Relaxed structures from a DFT study of the etch step *Ga + *NH + HCl(g) + H2O(g) → *Ga-Cl + *NH-H + H2O(g) (HCl splitting its H-Cl bond over Ga and NH, with H2O as the proton's relay) on GaN(10-10), with one OH on each top Ga and one H on each top N

They can include metastable forms, forms that only their symmetry keeps from distorting, and reference structures, such as a clean host or a free molecule. Many lattices were held, and may come from another functional. Learned potentials proposed many of the starting structures, and made any amorphous part.

A slab (1 Cl, 48 Ga, 25 H, 48 N and 12 O atoms), relaxed in r2SCAN+rVV10 with the first 66 atoms held:
134
Lattice="10.8451 0 0 -4.9375 9.0948 0 0 0 27.5" pbc="T T F"
H 3.904 1.335 6
H 6.695 2.85 6.001
H -1.358 4.366 6.001
H 1.434 5.881 6
H 4.227 7.397 6
H -3.826 8.913 6
O 1.875 0.175 6.474
O 4.667 1.692 6.474
O 7.458 3.207 6.474
O -0.595 4.723 6.474
O 2.197 6.238 6.474
O 4.99 7.754 6.474
H 8.355 1.286 7.27
H 0.302 2.801 7.27
H 3.094 4.317 7.27
H 5.886 5.833 7.27
H -2.167 7.349 7.27
H 0.626 8.865 7.27
Ga 1.416 0.73 8.147
Ga 4.208 2.245 8.147
Ga 7 3.761 8.147
Ga -1.053 5.277 8.147
Ga 1.739 6.793 8.147
Ga 4.531 8.308 8.147
N 8.535 0.926 8.213
N 0.482 2.442 8.213
N 3.275 3.957 8.213
N 6.067 5.473 8.213
N -1.986 6.989 8.213
N 0.806 8.505 8.213
Ga 6.812 0.773 9.089
N 3.098 0.956 9.089
Ga -1.241 2.288 9.089
N 5.89 2.471 9.089
Ga 1.551 3.804 9.089
N -2.163 3.987 9.089
Ga 4.343 5.32 9.089
N 0.629 5.503 9.089
Ga -3.71 6.836 9.089
N 3.421 7.019 9.089
Ga -0.918 8.352 9.089
N -4.632 8.535 9.089
Ga 0.002 0.001 10.917
N 7.124 0.199 10.915
Ga 2.794 1.516 10.917
N -0.929 1.715 10.915
Ga 5.586 3.032 10.918
N 1.863 3.231 10.915
Ga -2.467 4.548 10.918
N 4.656 4.747 10.915
Ga 0.325 6.064 10.917
N -3.397 6.262 10.915
Ga 3.117 7.58 10.917
N -0.605 7.778 10.915
Ga 5.424 0.001 11.837
N 1.702 0.199 11.839
Ga 8.216 1.518 11.838
N 4.494 1.715 11.839
Ga 0.163 3.033 11.837
N 7.285 3.231 11.841
Ga 2.955 4.549 11.837
N -0.767 4.746 11.839
Ga 5.747 6.064 11.838
N 2.025 6.262 11.839
Ga -2.306 7.58 11.837
N 4.817 7.778 11.839
Ga 1.4 0.752 13.679
N 8.516 0.94 13.659
Ga 4.196 2.273 13.672
N 0.471 2.469 13.658
Ga 6.964 3.795 13.665
N 3.276 3.991 13.655
Ga -1.076 5.315 13.667
N 6.067 5.525 13.694
Ga 1.724 6.844 13.666
N -2.007 7.023 13.691
Ga 4.523 8.327 13.678
N 0.768 8.54 13.696
Ga 1.566 3.811 14.549
Ga 6.822 0.757 14.608
N 3.101 0.954 14.6
Ga 9.601 2.271 14.556
N 5.891 2.472 14.602
N 8.669 3.984 14.562
Ga 4.355 5.311 14.595
N 0.633 5.522 14.564
N 3.421 7.023 14.601
N -4.617 8.524 14.62
Ga -3.673 6.82 14.668
Ga -0.933 8.327 14.653
Ga 10.788 0.021 16.42
N 7.125 0.198 16.438
Ga 2.826 1.596 16.393
N 9.889 1.72 16.367
Ga 5.578 3.045 16.433
N 1.884 3.272 16.356
Ga 8.351 4.484 16.39
N 4.661 4.746 16.412
Ga 0.35 6.075 16.39
Ga 3.114 7.6 16.435
N -3.366 6.226 16.547
N -0.662 7.758 16.513
Ga 0.177 3.022 17.234
N -0.747 4.684 17.168
N 4.517 1.68 17.306
N 7.295 3.171 17.322
N 2.044 6.238 17.3
N 4.838 7.736 17.317
N 1.544 0.56 17.387
Ga 8.242 1.47 17.402
Ga 2.971 4.529 17.354
Ga 5.74 6.016 17.434
Ga 0.512 9.057 17.414
Ga -2.05 7.054 17.728
H -3.055 8.931 18.015
H 1.178 1.203 18.14
H 4.3 2.03 18.247
H -0.815 4.957 18.163
H 1.845 6.598 18.243
H 4.646 8.133 18.249
H 7.08 3.54 18.257
O 8.782 0.837 19.011
O 0.417 2.491 18.98
O 3.087 3.765 19.008
O 5.72 5.087 19.019
O -0.92 6.421 19.081
O 0.963 8.527 19.078
H 9.517 1.364 19.361
H 1.175 2.946 19.385
H 0.324 7.861 19.378
H 3.844 4.154 19.475
Cl -3.45 7.669 19.56
H 6.107 5.608 19.733
H -1.397 6.477 19.918

A slab (1 Cl, 48 Ga, 25 H, 48 N and 12 O atoms), relaxed in r2SCAN+rVV10 with the first 66 atoms held:
134
Lattice="10.8451 0 0 -4.9375 9.0948 0 0 0 27.5" pbc="T T F"
H 3.904 1.334 6
H 6.695 2.85 6.001
H -1.358 4.366 6.001
H 1.434 5.881 6.001
H 4.227 7.397 6
H -3.826 8.913 6
O 1.875 0.176 6.474
O 4.667 1.692 6.474
O 7.458 3.207 6.474
O -0.595 4.723 6.474
O 2.197 6.238 6.474
O 4.99 7.754 6.474
H 8.355 1.286 7.27
H 0.302 2.801 7.27
H 3.094 4.317 7.27
H 5.886 5.833 7.27
H -2.167 7.349 7.27
H 0.626 8.865 7.27
Ga 1.416 0.73 8.147
Ga 4.208 2.245 8.147
Ga 7 3.761 8.147
Ga -1.053 5.277 8.147
Ga 1.739 6.793 8.147
Ga 4.531 8.308 8.147
N 8.535 0.926 8.213
N 0.482 2.442 8.213
N 3.274 3.957 8.214
N 6.067 5.473 8.214
N -1.986 6.989 8.214
N 0.806 8.505 8.213
Ga 6.812 0.773 9.089
N 3.098 0.956 9.089
Ga -1.241 2.288 9.089
N 5.89 2.471 9.09
Ga 1.551 3.804 9.089
N -2.163 3.987 9.09
Ga 4.343 5.32 9.089
N 0.629 5.503 9.089
Ga -3.71 6.836 9.089
N 3.421 7.019 9.089
Ga -0.918 8.352 9.089
N -4.632 8.535 9.089
Ga 0.002 0.001 10.917
N 7.124 0.199 10.915
Ga 2.794 1.516 10.917
N -0.929 1.715 10.915
Ga 5.586 3.032 10.918
N 1.864 3.231 10.915
Ga -2.467 4.548 10.918
N 4.656 4.746 10.915
Ga 0.325 6.064 10.917
N -3.397 6.262 10.915
Ga 3.117 7.58 10.917
N -0.605 7.778 10.915
Ga 5.424 0.001 11.837
N 1.702 0.199 11.839
Ga 8.216 1.518 11.838
N 4.494 1.715 11.839
Ga 0.163 3.033 11.837
N 7.285 3.231 11.84
Ga 2.955 4.549 11.837
N -0.767 4.746 11.839
Ga 5.748 6.064 11.838
N 2.025 6.262 11.839
Ga -2.306 7.58 11.837
N 4.817 7.778 11.839
Ga 1.401 0.76 13.677
N 8.521 0.957 13.663
Ga 4.186 2.276 13.676
N 0.472 2.475 13.671
Ga 6.98 3.789 13.675
N 3.253 3.986 13.672
Ga -1.07 5.307 13.675
N 6.054 5.504 13.669
Ga 1.719 6.823 13.675
N -1.999 7.024 13.679
Ga 4.514 8.338 13.671
N 0.784 8.534 13.674
Ga 6.82 0.761 14.585
N 3.098 0.959 14.614
Ga -1.236 2.279 14.582
N 5.887 2.473 14.598
Ga 1.558 3.789 14.608
N -2.167 3.994 14.602
Ga 4.351 5.305 14.585
N 0.627 5.505 14.603
Ga -3.703 6.823 14.592
N 3.424 7.02 14.589
Ga -0.907 8.339 14.612
N -4.63 8.534 14.597
Ga 10.832 0.021 16.419
N 7.125 0.207 16.402
Ga 2.794 1.54 16.444
N -0.93 1.715 16.397
Ga 5.578 3.041 16.428
Ga -2.475 4.562 16.433
N 4.658 4.741 16.406
Ga 0.321 6.072 16.436
N -3.399 6.266 16.435
Ga 3.109 7.606 16.414
N 1.864 3.233 16.455
N -0.607 7.778 16.463
N 1.706 0.186 17.309
Ga 8.235 1.487 17.35
N 4.517 1.681 17.329
N 7.302 3.201 17.305
N -0.754 4.713 17.298
N 2.049 6.245 17.282
N 4.834 7.751 17.3
Ga 0.159 2.995 17.376
Ga 2.976 4.54 17.366
Ga 5.747 6.034 17.357
Ga -2.309 7.575 17.359
Ga 0.529 9.062 17.407
H 1.842 6.595 18.226
H 4.619 8.11 18.239
H 1.504 0.522 18.259
H 4.326 2.033 18.275
H 7.099 3.536 18.254
H -0.867 5.01 18.273
O 8.49 0.792 19.02
O 0.232 2.21 19.026
O 5.871 5.277 19.024
O 0.981 8.421 19.049
O 3.333 4.011 19.088
H 9.267 1.225 19.411
H 4.181 4.411 19.363
H 1.762 8.899 19.378
Cl -2.13 6.968 19.467
H 6.491 5.74 19.602
H 0.45 2.874 19.697
H 1.882 4.634 19.858
O 0.916 4.832 19.906
H 0.813 5.665 20.379

A slab (1 Cl, 48 Ga, 25 H, 48 N and 12 O atoms), relaxed in r2SCAN+rVV10 with the first 66 atoms held:
134
Lattice="10.8451 0 0 -4.9375 9.0948 0 0 0 27.5" pbc="T T F"
H 3.904 1.335 6
H 6.695 2.85 6.001
H -1.358 4.366 6.001
H 1.434 5.881 6
H 4.227 7.397 6
H -3.826 8.913 6
O 1.875 0.175 6.474
O 4.667 1.692 6.474
O 7.458 3.207 6.474
O -0.595 4.723 6.474
O 2.197 6.238 6.474
O 4.99 7.754 6.474
H 8.355 1.286 7.27
H 0.302 2.801 7.27
H 3.094 4.317 7.27
H 5.886 5.833 7.27
H -2.167 7.349 7.27
H 0.626 8.865 7.27
Ga 1.416 0.73 8.147
Ga 4.208 2.245 8.147
Ga 7 3.761 8.147
Ga -1.053 5.277 8.147
Ga 1.739 6.793 8.147
Ga 4.531 8.308 8.147
N 8.535 0.926 8.213
N 0.482 2.442 8.213
N 3.275 3.957 8.213
N 6.067 5.473 8.213
N -1.986 6.989 8.213
N 0.806 8.505 8.213
Ga 6.812 0.773 9.089
N 3.098 0.956 9.089
Ga -1.241 2.288 9.089
N 5.89 2.471 9.089
Ga 1.551 3.804 9.089
N -2.163 3.987 9.089
Ga 4.343 5.32 9.089
N 0.629 5.503 9.089
Ga -3.71 6.836 9.089
N 3.421 7.019 9.089
Ga -0.918 8.352 9.089
N -4.632 8.535 9.089
Ga 0.002 0.001 10.917
N 7.124 0.199 10.915
Ga 2.794 1.516 10.917
N -0.929 1.715 10.915
Ga 5.586 3.032 10.918
N 1.863 3.231 10.915
Ga -2.467 4.548 10.918
N 4.656 4.747 10.915
Ga 0.325 6.064 10.917
N -3.397 6.262 10.915
Ga 3.117 7.58 10.917
N -0.605 7.778 10.915
Ga 5.424 0.001 11.837
N 1.702 0.199 11.839
Ga 8.216 1.518 11.838
N 4.494 1.715 11.839
Ga 0.163 3.033 11.837
N 7.285 3.231 11.841
Ga 2.955 4.549 11.837
N -0.767 4.746 11.839
Ga 5.747 6.064 11.838
N 2.025 6.262 11.839
Ga -2.306 7.58 11.837
N 4.817 7.778 11.839
Ga 1.399 0.754 13.677
N 8.518 0.94 13.658
Ga 4.191 2.275 13.67
N 0.469 2.471 13.664
Ga 6.963 3.796 13.663
N 3.271 3.993 13.659
Ga -1.071 5.315 13.671
N 6.07 5.527 13.697
Ga 1.719 6.839 13.67
N -2.003 7.024 13.691
Ga 4.522 8.326 13.677
N 0.769 8.538 13.685
Ga 6.818 0.754 14.591
N 3.097 0.956 14.597
Ga 9.599 2.27 14.558
N 5.888 2.471 14.596
Ga 1.561 3.817 14.56
N 8.668 3.981 14.559
Ga 4.356 5.313 14.594
N 0.629 5.527 14.583
N 3.42 7.022 14.6
Ga -0.927 8.331 14.649
N -4.617 8.521 14.617
Ga -3.663 6.82 14.674
Ga 10.793 0.012 16.414
N 7.123 0.19 16.413
Ga 2.82 1.588 16.393
N 9.88 1.704 16.377
Ga 5.567 3.052 16.422
N 1.879 3.265 16.368
Ga 8.345 4.491 16.383
N 4.661 4.756 16.414
Ga 0.337 6.079 16.429
Ga 3.113 7.591 16.432
N -0.645 7.785 16.501
N -3.342 6.239 16.558
Ga 0.172 3.006 17.241
N -0.76 4.657 17.158
N 4.511 1.687 17.301
N 7.284 3.176 17.307
N 2.046 6.238 17.311
N 4.84 7.735 17.318
N 1.537 0.55 17.385
Ga 8.221 1.477 17.358
Ga 2.971 4.527 17.361
Ga 5.758 6.018 17.432
Ga 0.514 9.071 17.401
Ga -1.998 7.047 17.763
H -3.068 8.906 18
H 1.172 1.182 18.145
H 4.293 2.041 18.24
H 7.075 3.537 18.245
H -0.799 4.909 18.158
H 1.824 6.57 18.257
H 4.648 8.107 18.257
O 8.506 0.796 19.03
O 0.346 2.445 18.985
O 3.107 3.764 19.012
O 5.74 5.111 19.028
O -0.74 6.401 18.961
O 0.913 8.59 19.112
H 1.064 2.913 19.44
H 1.705 9.051 19.432
H 9.2 1.282 19.498
H 3.86 4.162 19.476
H -0.4 7.11 19.529
Cl -3.322 7.657 19.571
H 6.188 5.615 19.718
